Relaxed point defects in Nb6Ni16Ge3As4 (I4/mmm)

Each is one defect in a periodic cell, named by the atoms that it adds and removes. Nearby atoms may have rearranged, and its site needn't be the most stable one. Unless it was free, the lattice is the bulk crystal's, which may come from another functional.

One interstitial C atom (As8CGe6Nb12Ni32), relaxed in r2SCAN with the lattice free:
59
Lattice="-8.0159 0 0 0 -8.0159 0 0 0 11.3979" pbc="T T T"
Ni -4.006 -5.905 1.297
Ni -5.887 -4.024 1.297
Ni -2.125 -4.024 1.297
Ni -4.006 -2.142 1.297
Ni -8.014 -5.369 1.887
Ni -8.014 -2.678 1.887
Ni -5.351 -0.016 1.887
Ni -2.661 -0.016 1.887
Nb -8.014 -0.016 2.308
As -5.991 -6.009 2.849
As -2.021 -6.009 2.849
As -5.991 -2.038 2.849
As -2.021 -2.038 2.849
Nb -4.006 -4.024 3.46
Ni -4.006 -6.763 3.718
Ni -6.745 -4.024 3.718
Ni -1.267 -4.024 3.718
Ni -4.006 -1.284 3.718
Ni -8.014 -6.159 4.35
Ni -8.014 -1.888 4.35
Ni -6.142 -0.016 4.35
Ni -1.871 -0.016 4.35
Nb -5.578 -5.596 5.68
Nb -2.434 -5.596 5.68
Ge -8.014 -4.024 5.68
C -4.006 -4.024 5.68
Nb -5.578 -2.451 5.68
Nb -2.434 -2.451 5.68
Ge -8.014 -0.016 5.68
Ge -4.006 -0.016 5.68
Ni -8.014 -6.159 7.01
Ni -8.014 -1.888 7.01
Ni -6.142 -0.016 7.01
Ni -1.871 -0.016 7.01
Ni -4.006 -6.763 7.643
Ni -6.745 -4.024 7.643
Ni -1.267 -4.024 7.643
Ni -4.006 -1.284 7.643
Nb -4.006 -4.024 7.901
As -5.991 -6.009 8.512
As -2.021 -6.009 8.512
As -5.991 -2.038 8.512
As -2.021 -2.038 8.512
Nb -8.014 -0.016 9.052
Ni -8.014 -5.369 9.473
Ni -8.014 -2.678 9.473
Ni -5.351 -0.016 9.473
Ni -2.661 -0.016 9.473
Ni -4.006 -5.905 10.064
Ni -5.887 -4.024 10.064
Ni -2.125 -4.024 10.064
Ni -4.006 -2.142 10.064
Nb -6.408 -6.425 11.379
Nb -1.604 -6.425 11.379
Ge -8.014 -4.024 11.379
Ge -4.006 -4.024 11.379
Nb -6.408 -1.622 11.379
Nb -1.604 -1.622 11.379
Ge -4.006 -0.016 11.379
